Relaxed surfaces of LaNiSb2 (P4/nmm)

Miller indices refer to the conventional cell with roughly a = 4.4 Å, c = 10.0 Å. A slab's termination, or an adsorbate's site, needn't be the most stable one. Unless it was free, the lattice is the bulk crystal's, which may come from another functional.

A (101) slab (4 La, 4 Ni and 8 Sb atoms), relaxed in RPBE:
16
Lattice="4.482 0 0 0 11.073 0 0 0 22.8341" pbc="T T F"
Sb 1.121 8.055 7.672
Sb 1.121 3.068 8.337
Ni 3.362 8.659 8.706
La 3.362 5.852 9.235
La 1.121 10.947 9.443
Sb 3.362 2.519 10.194
Ni 1.121 8.02 10.299
Sb 3.362 9.118 11.168
Sb 1.121 5.772 11.666
Ni 3.362 6.87 12.535
Sb 1.121 1.297 12.64
La 3.362 3.943 13.391
La 1.121 9.037 13.599
Ni 1.121 6.23 14.128
Sb 3.362 0.748 14.497
Sb 3.362 6.835 15.162

A (101) slab with C added as an adsorbate (1 C, 8 La, 8 Ni and 16 Sb atoms), relaxed in RPBE with the first 16 atoms held:
33
Lattice="8.9641 0 0 0 11.073 0 0 0 22.8341" pbc="T T F"
Sb 1.121 8.055 6.422
Sb 5.603 8.055 6.422
Sb 1.121 3.068 7.087
Sb 5.603 3.068 7.087
Ni 3.362 8.659 7.456
Ni 7.844 8.659 7.456
La 3.362 5.852 7.985
La 7.844 5.852 7.985
La 1.121 10.947 8.193
La 5.603 10.947 8.193
Sb 3.362 2.519 8.944
Sb 7.844 2.519 8.944
Ni 1.121 8.02 9.049
Ni 5.603 8.02 9.049
Sb 3.362 9.118 9.918
Sb 7.844 9.118 9.918
Sb 1.136 5.806 10.512
Sb 5.587 5.806 10.512
Ni 7.844 6.891 11.14
Sb 1.103 1.294 11.391
Sb 5.62 1.294 11.391
Ni 3.362 6.957 11.446
La 3.362 3.792 12.018
La 7.844 3.994 12.146
La 1.061 9.115 12.344
La 5.662 9.115 12.344
Ni 1.459 6.3 13.045
Ni 5.264 6.3 13.045
C 3.362 5.962 13.122
Sb 3.362 0.713 13.245
Sb 7.844 0.797 13.264
Sb 7.844 6.864 13.761
Sb 3.362 7.683 14.442

A (101) slab with C added as an adsorbate (1 C, 8 La, 8 Ni and 16 Sb atoms), relaxed in RPBE with the first 16 atoms held:
33
Lattice="8.9641 0 0 0 11.073 0 0 0 22.8341" pbc="T T F"
Sb 1.121 8.055 6.422
Sb 5.603 8.055 6.422
Sb 1.121 3.068 7.087
Sb 5.603 3.068 7.087
Ni 3.362 8.659 7.456
Ni 7.844 8.659 7.456
La 3.362 5.852 7.985
La 7.844 5.852 7.985
La 1.121 10.947 8.193
La 5.603 10.947 8.193
Sb 3.362 2.519 8.944
Sb 7.844 2.519 8.944
Ni 1.121 8.02 9.049
Ni 5.603 8.02 9.049
Sb 3.362 9.118 9.918
Sb 7.844 9.118 9.918
Sb 5.603 5.688 10.351
Sb 1.107 5.88 10.58
Ni 3.472 6.933 11.164
Sb 5.594 1.241 11.401
Sb 1.13 1.361 11.371
Ni 7.663 6.919 11.471
La 3.359 3.913 12.091
La 7.82 3.908 12.113
La 1.079 9.191 12.329
La 5.725 8.927 12.471
Ni 5.369 6.13 12.841
Ni 0.601 6.305 13.086
C 8.25 7.663 13.125
Sb 7.861 0.783 13.245
Sb 3.349 0.775 13.26
Sb 3.057 6.778 13.729
Sb 7.226 6.332 14.529

A (101) slab with O added as an adsorbate (8 La, 8 Ni, 1 O and 16 Sb atoms), relaxed in RPBE with the first 16 atoms held:
33
Lattice="8.9641 0 0 0 11.073 0 0 0 22.8341" pbc="T T F"
Sb 1.121 8.055 6.422
Sb 5.603 8.055 6.422
Sb 1.121 3.068 7.087
Sb 5.603 3.068 7.087
Ni 3.362 8.659 7.456
Ni 7.844 8.659 7.456
La 3.362 5.852 7.985
La 7.844 5.852 7.985
La 1.121 10.947 8.193
La 5.603 10.947 8.193
Sb 3.362 2.519 8.944
Sb 7.844 2.519 8.944
Ni 1.121 8.02 9.049
Ni 5.603 8.02 9.049
Sb 3.362 9.118 9.918
Sb 7.844 9.118 9.918
Sb 5.603 5.807 10.473
Sb 1.121 5.899 10.458
Sb 1.121 1.195 11.307
Ni 3.39 6.869 11.337
Ni 7.815 6.869 11.337
Sb 5.603 1.339 11.4
La 5.603 9.142 12.331
La 3.075 3.914 12.402
La 8.13 3.914 12.402
La 1.121 9.029 12.37
Ni 5.603 6.283 12.925
Ni 1.121 6.241 13.045
Sb 3.347 0.654 13.196
Sb 7.858 0.654 13.196
O 1.121 4.15 13.336
Sb 3.405 7.079 13.902
Sb 7.8 7.079 13.902

A (101) slab (8 La, 8 Ni and 16 Sb atoms), relaxed in RPBE with the first 16 atoms held:
32
Lattice="8.9641 0 0 0 11.073 0 0 0 22.8341" pbc="T T F"
Sb 1.121 8.055 6.422
Sb 5.603 8.055 6.422
Sb 1.121 3.068 7.087
Sb 5.603 3.068 7.087
Ni 3.362 8.659 7.456
Ni 7.844 8.659 7.456
La 3.362 5.852 7.985
La 7.844 5.852 7.985
La 1.121 10.947 8.193
La 5.603 10.947 8.193
Sb 3.362 2.519 8.944
Sb 7.844 2.519 8.944
Ni 1.121 8.02 9.049
Ni 5.603 8.02 9.049
Sb 3.362 9.118 9.918
Sb 7.844 9.118 9.918
Sb 1.121 5.777 10.421
Sb 5.603 5.773 10.419
Ni 3.364 6.875 11.283
Ni 7.841 6.875 11.283
Sb 1.121 1.299 11.39
Sb 5.603 1.3 11.391
La 3.361 3.948 12.148
La 7.844 3.948 12.148
La 1.121 9.032 12.349
La 5.603 9.035 12.35
Ni 1.121 6.219 12.884
Ni 5.603 6.231 12.88
Sb 3.361 0.749 13.244
Sb 7.844 0.749 13.244
Sb 3.361 6.837 13.911
Sb 7.844 6.837 13.911
